Relaxed crystal structures

Zr9O2N4 (C2/m), relaxed in r2SCAN:
{"group": "C2/m", "cell": {"a": 10.862, "b": 3.256, "c": 13.531, "beta": 114.42}, "sites": [["Zr", "2c", 0, 0, 0.5], ["Zr", "4i", -0.0102, 0, 0.1719], ["Zr", "4i", 0.3225, 0, 0.2761], ["Zr", "4i", 0.322, 0, 0.6049], ["Zr", "4i", 0.3278, 0, 0.944], ["N", "4i", 0.3309, 0, 0.1116], ["N", "4i", 0.3364, 0, 0.4459], ["O", "4i", 0.344, 0, 0.7806]]}

Zr3N2 (Immm), no spin, relaxed in r2SCAN:
{"group": "Immm", "cell": {"a": 3.279, "b": 4.511, "c": 9.908}, "sites": [["Zr", "2a", 0, 0, 0], ["Zr", "4i", 0, 0, 0.3194], ["N", "4j", 0.5, 0, 0.1632]]}

Zr3N2 (R-3c), no spin, relaxed in r2SCAN:
{"group": "R-3c", "cell": {"a": 5.648, "c": 15.704}, "sites": [["Zr", "18e", 0.3252, 0, 0.25], ["N", "12c", 0, 0, 0.1616]]}

Zr9O2N4 (P-3c1), relaxed in PBEsol:
{"group": "P-3c1", "cell": {"a": 5.597, "c": 15.561}, "sites": [["Zr", "6f", 0.3319, 0, 0.25], ["Zr", "12g", 0.008, 0.3441, 0.5828], ["O", "4c", 0, 0, 0.1631], ["N", "4d", "1/3", "2/3", 0.1723], ["N", "4d", "1/3", "2/3", 0.4954]]}

Zr9O2N4 (C2/m), relaxed in PBEsol:
{"group": "C2/m", "cell": {"a": 10.757, "b": 3.232, "c": 13.45, "beta": 114.58}, "sites": [["Zr", "2c", 0, 0, 0.5], ["Zr", "4i", -0.0079, 0, 0.1694], ["Zr", "4i", 0.3236, 0, 0.2757], ["Zr", "4i", 0.3214, 0, 0.6052], ["Zr", "4i", 0.3252, 0, 0.9429], ["N", "4i", 0.3333, 0, 0.1116], ["N", "4i", 0.3362, 0, 0.4459], ["O", "4i", 0.342, 0, 0.78]]}

Ba2Ni3N2 (Aea2), no spin, relaxed in r2SCAN:
{"group": "Aea2", "cell": {"a": 7.374, "b": 10.421, "c": 7.037}, "sites": [["Ba", "8b", 0.093, 0.1659, 0], ["Ni", "4a", 0, 0, 0.4747], ["Ni", "8b", 0.242, 0.4207, 0.754], ["N", "8b", 0.2219, 0.4231, 0.0062]]}
